Relaxed point defects in NiIr3 (I4/mmm)

Each is one defect in a periodic cell, named by the atoms that it adds and removes. Nearby atoms may have rearranged, and its site needn't be the most stable one. Unless it was free, the lattice is the bulk crystal's, which may come from another functional.

Cu in place of one Ni atom (CuIr48Ni15, net moment 16.4 μB), relaxed in r2SCAN:
64
Lattice="7.5373 7.5373 0 0 -7.5373 7.5613 15.0746 -15.0746 15.1227" pbc="T T T"
Cu 0.004 0.002 0.002
Ir 1.906 1.905 0.001
Ni 3.773 3.771 0.001
Ir 5.639 5.637 0.001
Ir 0.004 -1.886 1.898
Ir 1.893 0.002 1.898
Ir 5.657 3.769 1.895
Ir 0.004 -3.767 3.782
Ir 3.773 -3.766 3.782
Ni 1.888 -1.882 3.781
Ni 5.657 -1.882 3.783
Ir 3.773 0.002 3.782
Ir 7.541 0.002 3.784
Ni 5.657 1.886 3.783
Ni 9.425 1.886 3.783
Ir 3.774 -5.651 5.669
Ir 0.004 -5.646 5.666
Ir 1.888 -3.765 5.669
Ir 5.657 -3.768 5.669
Ir 3.771 -1.882 5.669
Ir 7.541 -1.886 5.667
Ir 5.653 0.002 5.667
Ir 9.43 0.002 5.666
Ni 3.772 -7.535 7.563
Ni 7.541 -7.535 7.563
Ir 5.659 -5.653 7.563
Ir 9.423 -5.653 7.563
Ni 7.541 -3.766 7.563
Ni 11.31 -3.767 7.563
Ir 9.444 -1.901 7.563
Ir 13.197 -1.88 7.563
Ir 3.774 -9.419 9.456
Ir 7.541 -9.419 9.455
Ir 5.658 -7.535 9.455
Ir 9.425 -7.535 9.454
Ir 7.541 -5.652 9.454
Ir 11.309 -5.651 9.456
Ir 9.426 -3.768 9.456
Ir 13.194 -3.765 9.456
Ir 7.541 -11.304 11.343
Ir 11.31 -11.304 11.343
Ni 9.425 -9.419 11.345
Ir 11.31 -7.535 11.343
Ni 13.194 -5.651 11.342
Ir 7.541 -13.189 13.232
Ir 11.309 -13.188 13.231
Ir 9.426 -11.305 13.231
Ir 13.194 -11.302 13.231
Ir 11.311 -9.419 13.231
Ir 15.079 -9.419 13.232
Ir 13.195 -7.535 13.232
Ir 16.962 -7.535 13.232
Ni 11.31 -15.073 15.124
Ir 13.176 -13.17 15.124
Ni 15.078 -11.304 15.124
Ir 16.961 -9.417 15.124
Ir 11.309 -16.957 17.017
Ir 13.19 -15.072 17.02
Ir 15.078 -13.184 17.02
Ir 18.848 -13.188 17.017
Ir 16.963 -11.303 17.017
Ni 13.194 -16.957 18.903
Ir 15.079 -15.072 18.903
Ni 16.963 -13.188 18.903

Cu in place of one Ir atom (CuIr47Ni16, net moment 17.7 μB), relaxed in r2SCAN:
64
Lattice="7.5373 7.5373 0 0 -7.5373 7.5613 15.0746 -15.0746 15.1227" pbc="T T T"
Ir 1.9 1.886 0.011
Ir 5.658 3.77 1.892
Ir 0.004 -3.77 3.786
Ir 3.77 -3.769 3.784
Ni 1.891 -1.882 3.781
Ni 5.655 -1.883 3.781
Ir 7.541 0.006 3.786
Ni 5.66 1.886 3.782
Ni 9.422 1.886 3.783
Ir 3.763 -5.651 5.684
Ir 5.655 -3.771 5.665
Ir 3.772 -1.882 5.672
Ir 7.541 -1.892 5.661
Ir 5.661 0 5.68
Ir 9.422 0 5.68
Ni 3.772 -7.537 7.564
Ni 7.541 -7.532 7.563
Ir 5.66 -5.651 7.559
Ni 7.541 -3.769 7.562
Ni 11.31 -3.764 7.564
Ir 5.659 -1.884 7.56
Ir 9.423 -1.884 7.56
Ir 3.773 -9.42 9.453
Ir 5.658 -7.534 9.453
Ir 9.424 -7.534 9.453
Ir 7.541 -5.651 9.453
Ir 11.316 -5.651 9.455
Ir 9.424 -3.768 9.453
Ir 13.197 -3.769 9.453
Ir 15.078 -1.888 9.451
Ir 7.541 -11.292 11.334
Ir 11.312 -11.306 11.346
Ni 9.428 -9.42 11.342
Ni 13.192 -9.419 11.342
Ir 11.308 -7.533 11.346
Ni 13.198 -5.651 11.341
Ni 16.959 -5.651 11.341
Ir 11.32 -13.188 13.245
Ir 9.427 -11.308 13.226
Ir 13.198 -11.302 13.241
Ir 11.31 -9.42 13.234
Ir 15.079 -9.41 13.223
Ir 13.192 -7.531 13.226
Ir 16.965 -7.531 13.226
Ir 15.079 -5.651 13.22
Ni 11.31 -15.075 15.125
Ni 15.079 -15.068 15.127
Ir 9.422 -13.188 15.12
Ir 13.182 -13.188 15.134
Ni 15.079 -11.308 15.126
Ni 18.847 -11.301 15.126
Ir 13.197 -9.417 15.122
Ir 16.96 -9.417 15.122
Ir 11.31 -16.957 17.014
Ir 15.078 -16.951 17.012
Ir 13.197 -15.07 17.014
Ir 16.961 -15.07 17.014
Cu 15.079 -13.188 17.014
Ir 18.841 -13.188 17.016
Ir 16.961 -11.306 17.014
Ir 15.078 -15.084 18.895
Ir 18.849 -15.07 18.907
Ir 15.078 -20.725 20.809
Ir 16.959 -18.839 20.803

Ca in place of one Ni atom (CaIr48Ni15, net moment 16 μB), relaxed in r2SCAN:
64
Lattice="7.5373 7.5373 0 0 -7.5373 7.5613 15.0746 -15.0746 15.1227" pbc="T T T"
Ca 0.004 0.002 0.002
Ir 1.951 1.95 0.001
Ni 3.772 3.771 0.001
Ir 5.594 5.592 0.001
Ir 0.004 -3.766 3.782
Ir 3.772 -3.767 3.782
Ir 3.773 0.002 3.782
Ni 5.657 1.886 3.781
Ir 7.541 -1.915 5.616
Ir 5.624 0.002 5.616
Ir 9.459 0.002 5.616
Ir 7.541 1.92 5.616
Ir 1.889 -3.761 5.664
Ir 5.656 -3.771 5.664
Ir 3.768 -1.883 5.664
Ir 11.315 1.887 5.664
Ni 3.763 -7.535 7.563
Ni 7.541 -7.535 7.563
Ir 5.658 -5.652 7.563
Ir 9.424 -5.653 7.563
Ni 7.541 -3.757 7.563
Ni 11.31 -3.767 7.563
Ir 9.489 -1.945 7.563
Ir 13.196 -1.881 7.563
Ir 7.541 -9.417 9.448
Ir 5.659 -7.535 9.448
Ir 9.423 -7.535 9.449
Ir 7.541 -5.653 9.449
Ir 3.778 -9.421 9.461
Ir 11.305 -5.65 9.461
Ir 9.426 -3.772 9.461
Ir 13.193 -3.761 9.461
Ir 7.541 -11.303 11.343
Ir 11.309 -11.304 11.343
Ni 5.657 -9.419 11.342
Ni 9.425 -9.419 11.342
Ni 13.195 -9.419 11.345
Ir 7.542 -7.535 11.342
Ir 11.31 -7.535 11.344
Ir 15.079 -7.535 11.345
Ni 9.425 -5.651 11.342
Ni 13.194 -5.652 11.345
Ni 16.963 -5.651 11.345
Ir 7.541 -13.19 13.238
Ir 9.426 -11.309 13.225
Ir 13.193 -11.299 13.225
Ir 11.315 -9.421 13.226
Ir 15.079 -9.417 13.238
Ir 13.196 -7.535 13.238
Ir 16.961 -7.535 13.238
Ir 18.842 -5.65 13.225
Ni 11.32 -15.073 15.124
Ir 13.131 -13.125 15.124
Ni 15.078 -11.314 15.124
Ir 16.961 -9.418 15.124
Ir 11.305 -16.958 17.023
Ir 18.852 -13.187 17.023
Ir 16.964 -11.299 17.023
Ir 20.731 -11.309 17.023
Ir 15.079 -16.99 17.071
Ir 13.161 -15.072 17.071
Ir 16.996 -15.073 17.071
Ir 15.078 -13.155 17.071
Ni 16.962 -16.957 18.906

Ca in place of one Ir atom (CaIr47Ni16, net moment 17.4 μB), relaxed in r2SCAN:
64
Lattice="7.5373 7.5373 0 0 -7.5373 7.5613 15.0746 -15.0746 15.1227" pbc="T T T"
Ir 1.94 -0.049 1.892
Ir 5.665 3.763 1.892
Ir 0.004 -3.78 3.793
Ir 3.76 -3.764 3.786
Ni 1.889 -1.895 3.786
Ni 5.656 -1.87 3.786
Ir 3.785 0 3.786
Ir 7.541 0.016 3.793
Ni 5.663 1.887 3.787
Ni 9.419 1.887 3.787
Ir 5.66 -3.766 5.661
Ir 3.773 -1.882 5.672
Ir 7.541 -1.868 5.688
Ir 9.426 0.005 5.684
Ir 11.323 1.887 5.657
Ir 1.981 -5.651 7.538
Ni 7.541 -0.043 7.534
Ir 5.671 -5.651 7.551
Ni 3.785 -3.766 7.559
Ni 7.541 -3.773 7.558
Ni 11.297 -3.766 7.558
Ir 5.654 -1.895 7.559
Ir 9.428 -1.895 7.559
Ir 13.191 -1.869 7.559
Ni 11.323 0.001 7.559
Ir 3.773 -9.419 9.453
Ir 5.665 -7.527 9.453
Ir 9.417 -7.527 9.453
Ir 7.541 -5.651 9.453
Ir 11.32 -5.651 9.456
Ir 9.417 -3.775 9.453
Ir 13.143 -3.715 9.453
Ir 15.079 -1.892 9.45
Ni 9.426 -9.407 11.348
Ir 11.297 -7.538 11.347
Ir 7.541 -11.211 11.369
Ni 13.149 -5.651 11.373
Ni 17.009 -5.651 11.373
Ir 9.423 -11.304 13.221
Ir 13.194 -11.307 13.246
Ir 11.31 -9.42 13.234
Ir 15.079 -9.433 13.25
Ir 13.197 -7.535 13.222
Ir 16.96 -7.535 13.222
Ir 15.079 -5.651 13.186
Ir 18.834 -5.651 13.218
Ni 7.541 -15.066 15.119
Ir 9.412 -13.188 15.113
Ir 13.102 -13.188 15.099
Ni 15.078 -11.258 15.095
Ir 16.966 -9.407 15.121
Ni 18.834 -7.536 15.12
Ir 11.31 -16.957 17.015
Ir 15.079 -16.947 17.011
Ir 13.143 -15.124 17.014
Ca 15.079 -13.188 17.015
Ir 18.837 -13.188 17.017
Ir 17.014 -11.252 17.014
Ir 11.322 -18.839 18.908
Ni 13.193 -16.969 18.908
Ir 15.078 -15.165 18.93
Ir 15.079 -20.725 20.843
Ir 16.963 -18.844 20.807
Ir 20.731 -15.07 20.807

Bi in place of one Ni atom (BiIr48Ni15, net moment 16.3 μB), relaxed in r2SCAN:
64
Lattice="7.5373 7.5373 0 0 -7.5373 7.5613 15.0746 -15.0746 15.1227" pbc="T T T"
Bi 0 0 0
Ir 1.962 1.962 0
Ni 3.769 3.769 0
Ir 5.575 5.575 0
Ir 3.781 1.887 1.901
Ir 5.651 3.757 1.901
Ir 0 -3.769 3.781
Ir 3.769 -3.769 3.781
Ni 1.887 -1.887 3.783
Ir 3.769 0 3.781
Ir 7.537 -1.936 5.611
Ir 5.602 0 5.611
Ir 9.473 0 5.611
Ir 7.537 1.936 5.611
Ir 1.887 -3.757 5.66
Ir 5.651 -3.781 5.66
Ir 3.757 -1.887 5.66
Ir 11.318 1.887 5.66
Ni 3.782 -7.537 7.561
Ni 7.537 -7.537 7.561
Ir 5.659 -5.659 7.561
Ir 9.416 -5.659 7.561
Ni 7.537 -3.782 7.561
Ni 11.306 -3.769 7.561
Ir 9.499 -1.962 7.561
Ir 13.196 -1.879 7.561
Ir 3.781 -9.424 9.462
Ir 7.537 -9.417 9.45
Ir 5.657 -7.537 9.45
Ir 9.417 -7.537 9.45
Ir 7.537 -5.657 9.45
Ir 11.294 -5.651 9.462
Ir 9.424 -3.781 9.462
Ir 13.188 -3.757 9.462
Ir 7.537 -11.306 11.342
Ir 11.306 -11.306 11.342
Ni 5.651 -9.424 11.34
Ni 9.424 -9.424 11.34
Ni 13.188 -9.424 11.344
Ir 7.537 -7.537 11.338
Ir 11.306 -7.537 11.342
Ir 15.075 -7.537 11.346
Ni 9.424 -5.651 11.34
Ni 13.188 -5.651 11.344
Ni 16.961 -5.651 11.344
Ir 9.424 -11.318 13.222
Ir 13.188 -11.294 13.222
Ir 11.318 -9.424 13.222
Ir 15.075 -9.417 13.234
Ir 13.195 -7.537 13.234
Ir 16.955 -7.537 13.234
Ir 15.075 -5.657 13.234
Ir 18.831 -5.651 13.222
Ni 11.292 -15.075 15.123
Ir 13.113 -13.113 15.123
Ni 15.075 -11.292 15.123
Ir 16.953 -9.416 15.123
Ir 11.294 -16.961 17.024
Ir 16.961 -11.294 17.024
Ir 15.075 -17.01 17.073
Ir 13.139 -15.075 17.073
Ir 17.01 -15.075 17.073
Ir 15.075 -13.139 17.073
Ni 20.725 -13.188 18.901

Bi in place of one Ir atom (BiIr47Ni16, net moment 17.6 μB), relaxed in r2SCAN:
64
Lattice="7.5373 7.5373 0 0 -7.5373 7.5613 15.0746 -15.0746 15.1227" pbc="T T T"
Ir 0.004 -1.882 1.89
Ir 1.945 -0.055 1.892
Ir 5.665 3.763 1.892
Ir 0.004 -3.774 3.787
Ir 3.757 -3.761 3.788
Ni 1.89 -1.892 3.785
Ni 5.656 -1.872 3.785
Ir 3.788 -0.003 3.788
Ir 7.541 0.009 3.787
Ni 5.664 1.887 3.784
Ni 9.418 1.887 3.784
Ir 5.653 -3.768 5.669
Ir 3.773 -1.882 5.672
Ir 7.541 -1.881 5.683
Ir 5.658 -0.001 5.676
Ir 9.424 -0.001 5.675
Ir 11.311 1.887 5.662
Ir 1.966 -5.651 7.525
Ni 7.542 -0.058 7.517
Ni 7.541 -7.528 7.561
Ir 5.664 -5.651 7.558
Ni 3.783 -3.765 7.56
Ni 7.541 -3.773 7.561
Ni 11.299 -3.765 7.56
Ir 5.651 -1.898 7.557
Ir 9.431 -1.898 7.556
Ir 13.189 -1.866 7.557
Ni 11.32 0.001 7.56
Ir 3.772 -9.419 9.453
Ir 7.541 -9.42 9.452
Ir 5.665 -7.527 9.453
Ir 9.418 -7.527 9.453
Ir 7.541 -5.651 9.453
Ir 11.31 -5.651 9.455
Ir 9.418 -3.774 9.453
Ir 13.137 -3.71 9.453
Ir 11.325 -11.299 11.35
Ni 9.427 -9.409 11.346
Ir 11.294 -7.541 11.35
Ir 7.541 -11.227 11.381
Ni 13.134 -5.65 11.39
Ni 17.023 -5.651 11.389
Ir 9.429 -11.305 13.23
Ir 13.196 -11.301 13.237
Ir 11.31 -9.42 13.234
Ir 15.079 -9.421 13.244
Ir 13.191 -7.533 13.23
Ir 16.966 -7.534 13.23
Ir 15.078 -5.651 13.22
Ir 18.846 -5.651 13.223
Ir 9.418 -13.188 15.119
Ir 13.116 -13.188 15.087
Ni 15.079 -11.244 15.078
Ir 16.968 -9.404 15.118
Ni 18.836 -7.536 15.121
Ir 11.31 -16.957 17.015
Ir 13.137 -15.129 17.014
Bi 15.078 -13.188 17.014
Ir 18.847 -13.188 17.016
Ir 17.02 -11.247 17.014
Ni 13.193 -16.967 18.908
Ir 15.078 -15.15 18.942
Ir 15.079 -20.726 20.81
Ir 16.962 -18.838 20.798

Cr in place of one Ni atom (CrIr48Ni15, net moment 14.2 μB), relaxed in r2SCAN:
64
Lattice="7.5373 7.5373 0 0 -7.5373 7.5613 15.0746 -15.0746 15.1227" pbc="T T T"
Cr 0 0 0
Ir 1.876 1.876 0
Ni 3.769 3.769 0
Ir 5.661 5.661 0
Ir 1.884 0 1.888
Ir 3.767 1.883 1.89
Ir 5.655 3.77 1.89
Ir 7.537 5.653 1.888
Ir 0 -3.769 3.781
Ir 3.769 -3.769 3.781
Ni 1.884 -1.884 3.78
Ni 5.653 -1.884 3.782
Ir 3.769 0 3.781
Ir 7.537 0 3.782
Ni 5.653 1.884 3.782
Ni 9.421 1.884 3.782
Ir 1.883 -3.77 5.672
Ir 5.655 -3.767 5.672
Ir 3.77 -1.883 5.672
Ir 7.537 -1.884 5.673
Ir 9.421 0 5.673
Ir 11.305 1.883 5.672
Ni 3.773 -7.537 7.561
Ni 7.537 -7.537 7.561
Ir 5.651 -5.651 7.561
Ir 9.424 -5.651 7.561
Ni 7.537 -3.773 7.561
Ni 11.306 -3.769 7.561
Ir 9.414 -1.876 7.561
Ir 13.188 -1.887 7.561
Ir 3.767 -9.42 9.451
Ir 7.537 -9.421 9.452
Ir 5.654 -7.537 9.452
Ir 9.421 -7.537 9.452
Ir 7.537 -5.654 9.452
Ir 11.307 -5.655 9.451
Ir 9.42 -3.767 9.451
Ir 13.192 -3.77 9.451
Ir 7.537 -11.306 11.342
Ir 11.306 -11.306 11.342
Ni 9.421 -9.421 11.343
Ir 11.306 -7.537 11.342
Ni 13.19 -5.653 11.341
Ir 7.537 -13.191 13.232
Ir 9.42 -11.305 13.233
Ir 13.192 -11.307 13.233
Ir 11.305 -9.42 13.233
Ir 15.075 -9.421 13.232
Ir 13.191 -7.537 13.232
Ir 16.958 -7.537 13.232
Ir 18.845 -5.655 13.233
Ni 11.301 -15.075 15.123
Ir 13.198 -13.198 15.123
Ni 15.075 -11.301 15.123
Ir 16.961 -9.424 15.123
Ir 11.307 -16.957 17.012
Ir 13.191 -15.075 17.011
Ir 15.075 -13.191 17.011
Ir 16.957 -11.307 17.012
Ni 13.19 -16.959 18.902
Ir 15.075 -15.075 18.902
Ni 16.959 -13.19 18.902
Ir 15.075 -20.728 20.796
Ir 20.728 -15.075 20.796

Cr in place of one Ir atom (CrIr47Ni16, net moment 15.2 μB), relaxed in r2SCAN:
64
Lattice="7.5373 7.5373 0 0 -7.5373 7.5613 15.0746 -15.0746 15.1227" pbc="T T T"
Ni 3.769 3.769 0
Ir 3.768 1.884 1.89
Ir 5.653 3.769 1.89
Ir 3.769 -3.769 3.781
Ni 1.889 -1.889 3.781
Ni 5.654 -1.883 3.781
Ir 7.537 0 3.781
Ni 5.654 1.883 3.781
Ni 9.421 1.883 3.781
Ir 3.769 -5.653 5.672
Ir 5.653 -3.769 5.672
Ir 7.537 -1.885 5.674
Ir 9.422 0 5.674
Ni 3.769 -7.537 7.561
Ir 5.656 -5.656 7.555
Ni 7.537 -3.769 7.561
Ni 11.306 -3.769 7.561
Ir 9.418 -1.881 7.568
Ir 5.652 -7.537 9.449
Ir 9.422 -7.537 9.449
Ir 7.537 -5.652 9.449
Ir 15.075 -1.885 9.449
Ir 3.768 -9.421 9.451
Ir 11.306 -5.653 9.451
Ir 9.421 -3.768 9.451
Ir 13.191 -3.769 9.451
Ir 11.306 -11.306 11.342
Ni 9.421 -9.421 11.342
Ni 13.185 -9.427 11.342
Ir 11.312 -7.537 11.342
Cr 15.075 -7.537 11.342
Ni 13.185 -5.648 11.342
Ni 16.964 -5.648 11.342
Ir 15.075 -3.774 11.342
Ir 11.306 -13.191 13.233
Ir 9.421 -11.306 13.233
Ir 13.191 -11.306 13.233
Ir 11.306 -9.421 13.233
Ir 15.075 -9.41 13.21
Ir 13.202 -7.537 13.21
Ir 16.947 -7.537 13.21
Ir 15.075 -5.665 13.21
Ni 11.306 -15.075 15.123
Ni 15.075 -15.075 15.14
Ir 9.418 -13.194 15.116
Ir 13.194 -13.194 15.129
Ir 16.956 -13.194 15.129
Ni 15.075 -11.306 15.123
Ir 13.194 -9.418 15.116
Ir 16.956 -9.418 15.116
Ir 20.731 -9.418 15.129
Ni 15.075 -7.537 15.106
Ir 11.306 -16.959 17.012
Ir 15.075 -16.947 17.035
Ir 13.202 -15.075 17.035
Ir 16.947 -15.075 17.035
Ir 15.075 -13.202 17.035
Ir 16.959 -11.306 17.012
Ir 15.075 -18.838 18.903
Ir 18.838 -15.075 18.903
Ir 15.075 -20.727 20.797
Ir 16.959 -18.843 20.794
Ir 18.843 -16.959 20.794
Ir 20.727 -15.075 20.797

Mn in place of one Ni atom (Ir48MnNi15, net moment 12.2 μB), relaxed in r2SCAN:
64
Lattice="7.5373 7.5373 0 0 -7.5373 7.5613 15.0746 -15.0746 15.1227" pbc="T T T"
Mn 0.004 0.002 0.002
Ir 1.895 1.893 0.001
Ni 3.773 3.771 0.001
Ir 5.65 5.649 0.001
Ir 3.772 1.886 1.892
Ir 5.658 3.771 1.893
Ir 0.004 -3.767 3.782
Ir 3.773 -3.766 3.782
Ni 1.889 -1.883 3.783
Ir 3.773 0.002 3.782
Ir 7.541 0.002 3.782
Ni 5.656 1.887 3.781
Ir 3.772 -5.651 5.672
Ir 1.888 -3.767 5.672
Ir 5.658 -3.766 5.671
Ir 3.773 -1.881 5.671
Ir 7.541 -1.887 5.663
Ir 5.652 0.002 5.663
Ir 9.43 0.002 5.663
Ir 7.541 1.891 5.663
Ni 3.775 -7.535 7.563
Ni 7.541 -7.535 7.563
Ir 5.658 -5.652 7.563
Ir 9.425 -5.652 7.563
Ni 7.541 -3.768 7.563
Ni 11.31 -3.767 7.563
Ir 9.432 -1.889 7.563
Ir 13.195 -1.881 7.563
Ir 3.772 -9.419 9.454
Ir 7.541 -9.419 9.453
Ir 5.657 -7.535 9.453
Ir 9.425 -7.535 9.453
Ir 7.541 -5.651 9.453
Ir 11.31 -5.652 9.454
Ir 9.425 -3.766 9.454
Ir 13.195 -3.767 9.454
Ir 7.541 -11.303 11.343
Ir 11.31 -11.304 11.343
Ni 5.656 -9.42 11.342
Ni 9.426 -9.42 11.342
Ni 13.194 -9.42 11.345
Ir 11.31 -7.535 11.344
Ir 15.079 -7.535 11.343
Ni 9.426 -5.65 11.342
Ni 13.194 -5.65 11.345
Ni 16.963 -5.65 11.344
Ir 7.541 -13.188 13.233
Ir 11.31 -13.189 13.233
Ir 9.425 -11.304 13.233
Ir 13.195 -11.304 13.233
Ir 11.31 -9.419 13.233
Ir 15.079 -9.419 13.233
Ir 13.194 -7.535 13.233
Ir 16.963 -7.535 13.233
Ni 11.308 -15.072 15.124
Ir 13.187 -13.182 15.124
Ni 15.079 -11.302 15.124
Ir 16.962 -9.418 15.124
Ir 11.31 -16.956 17.015
Ir 15.078 -16.962 17.024
Ir 13.189 -15.073 17.024
Ir 16.968 -15.073 17.024
Ir 15.078 -13.183 17.024
Ir 16.962 -11.304 17.015

Mn in place of one Ir atom (Ir47MnNi16, net moment 21.5 μB), relaxed in r2SCAN:
64
Lattice="7.5373 7.5373 0 0 -7.5373 7.5613 15.0746 -15.0746 15.1227" pbc="T T T"
Ir 5.654 3.768 1.89
Ir 3.769 -3.769 3.782
Ni 1.885 -1.884 3.778
Ir 3.769 0 3.782
Ir 7.537 0.001 3.785
Ni 5.654 1.884 3.781
Ni 9.421 1.884 3.781
Ir 3.767 -5.653 5.672
Ir 5.653 -3.77 5.666
Ir 3.769 -1.884 5.671
Ir 7.537 -1.886 5.67
Ir 9.421 0 5.676
Ni 3.768 -7.538 7.564
Ni 7.537 -7.537 7.561
Ir 1.895 -5.653 7.566
Ir 5.654 -5.653 7.557
Ni 7.537 -3.769 7.561
Ni 11.306 -3.768 7.564
Ir 5.653 -1.884 7.56
Ir 9.422 -1.884 7.56
Ir 11.313 -5.653 9.45
Ir 3.769 -9.422 9.452
Ir 5.654 -7.537 9.452
Ir 9.421 -7.537 9.452
Ir 7.537 -5.653 9.452
Ir 9.421 -3.769 9.452
Ir 13.193 -3.772 9.452
Ir 15.075 -1.891 9.454
Ir 7.537 -11.295 11.338
Ir 11.306 -11.306 11.343
Ni 5.652 -9.422 11.339
Ni 9.423 -9.422 11.339
Ir 11.306 -7.537 11.343
Ni 13.196 -5.653 11.337
Ir 11.308 -13.19 13.234
Ir 9.422 -11.307 13.228
Ir 13.191 -11.306 13.237
Ir 11.306 -9.422 13.232
Ir 15.075 -9.42 13.231
Ir 13.19 -7.536 13.228
Ir 16.959 -7.536 13.228
Ir 15.075 -5.653 13.224
Ni 11.306 -15.076 15.125
Ni 15.075 -15.069 15.128
Ir 9.421 -13.19 15.118
Ir 13.179 -13.19 15.127
Ni 15.075 -11.312 15.128
Ni 18.843 -11.305 15.125
Ir 13.19 -9.422 15.122
Ir 16.959 -9.422 15.122
Ir 11.306 -16.959 17.013
Ir 15.075 -16.952 17.015
Ir 13.193 -15.072 17.013
Ir 16.956 -15.072 17.013
Mn 15.075 -13.19 17.013
Ir 18.836 -13.19 17.011
Ir 16.956 -11.309 17.013
Ir 15.075 -18.844 18.908
Ni 13.189 -16.959 18.901
Ir 15.075 -15.086 18.899
Ni 16.953 -13.19 18.898
Ir 15.075 -20.728 20.802
Ir 16.958 -18.843 20.798
Ir 20.729 -15.075 20.798
